Relaxed structures: Si0.78125Ge0.21875/Ge on Si0.78125Ge0.21875(001)

Each layer is strained to the substrate's lattice, and an alloy is one quasirandom cell.

Bulk Ge, strained in its (001) plane (Ge4), relaxed in r2SCAN+rVV10:
{"group": "I4_1/amd", "origin": 2, "cell": {"a": 3.875, "c": 5.776}, "sites": [["Ge", "4a", 0, 0.25, 0.875]]}

A superlattice of the two layers (Ge57Si39), relaxed in r2SCAN:
96
Lattice="7.7499 0 0 0 7.7499 0 0 0 33.735" pbc="T T T"
Si 3.882 0.003 0.704
Si 7.744 0.004 0.695
Ge 3.88 3.873 0.714
Si 7.745 3.872 0.708
Si 1.932 0.023 2.022
Si 1.912 3.852 2.063
Si 5.839 3.876 2.088
Si 5.819 7.749 2.055
Si 1.931 1.923 3.407
Si 5.821 1.929 3.417
Ge 1.931 5.827 3.416
Si 5.822 5.821 3.427
Si 3.872 1.909 4.747
Si 0.005 1.93 4.773
Si 3.896 5.842 4.783
Si 7.731 5.821 4.803
Si 3.878 0.013 6.147
Si 7.748 0.007 6.141
Si 0.022 3.869 6.121
Ge 3.853 3.864 6.126
Si 1.93 0.021 7.489
Si 5.821 0.026 7.495
Si 1.909 3.854 7.515
Ge 5.843 3.851 7.522
Si 1.904 1.929 8.865
Si 5.845 1.905 8.888
Ge 1.929 5.82 8.889
Ge 5.82 5.849 8.914
Ge 3.873 1.905 10.231
Si 0.001 1.927 10.261
Si 0.005 5.821 10.31
Si 3.869 5.84 10.284
Si 0.002 0.01 11.641
Ge 3.878 3.886 11.649
Si 7.746 3.863 11.628
Si 3.872 7.737 11.656
Si 1.932 0.025 12.988
Si 5.817 0.001 12.999
Si 1.909 3.848 12.998
Si 5.841 3.872 13.019
Si 1.933 1.934 14.363
Si 5.816 1.933 14.36
Ge 1.928 5.813 14.362
Si 5.821 5.815 14.36
Si 3.876 1.937 15.699
Si 7.748 1.932 15.709
Si 3.9 5.811 15.717
Si 7.724 5.816 15.735
Ge 3.879 0.003 17.1
Ge 7.745 0.005 17.113
Ge 3.879 3.871 17.1
Ge 7.745 3.869 17.106
Ge 1.939 3.874 18.55
Ge 1.94 0 18.554
Ge 5.809 0.006 18.563
Ge 5.81 3.869 18.558
Ge 1.939 1.939 20.001
Ge 5.811 1.939 20.011
Ge 1.938 5.811 20
Ge 5.811 5.811 20.001
Ge 0 5.813 21.449
Ge 0.002 1.937 21.452
Ge 3.873 1.938 21.454
Ge 3.875 5.812 21.451
Ge 0.001 0 22.899
Ge 3.874 0 22.899
Ge 0.001 3.876 22.898
Ge 3.874 3.876 22.899
Ge 1.937 0 24.347
Ge 5.812 0 24.346
Ge 1.937 3.876 24.346
Ge 5.812 3.875 24.346
Ge 1.938 1.938 25.794
Ge 5.812 1.938 25.794
Ge 1.938 5.812 25.794
Ge 5.812 5.812 25.794
Ge 0 1.939 27.241
Ge 3.875 1.938 27.242
Ge 0 5.811 27.239
Ge 3.874 5.812 27.242
Ge 0.001 -0.001 28.684
Ge 3.874 0 28.69
Ge 0.001 3.876 28.69
Ge 3.874 3.876 28.691
Ge 1.933 0.001 30.136
Ge 1.937 3.875 30.141
Ge 5.813 3.877 30.137
Ge 5.816 7.749 30.132
Ge 1.934 1.935 31.587
Ge 5.816 1.935 31.577
Ge 1.933 5.816 31.587
Ge 5.817 5.816 31.584
Ge 3.882 1.914 33.021
Ge 7.744 1.94 33.039
Ge 3.876 5.838 33.027
Ge 7.749 5.81 33.047
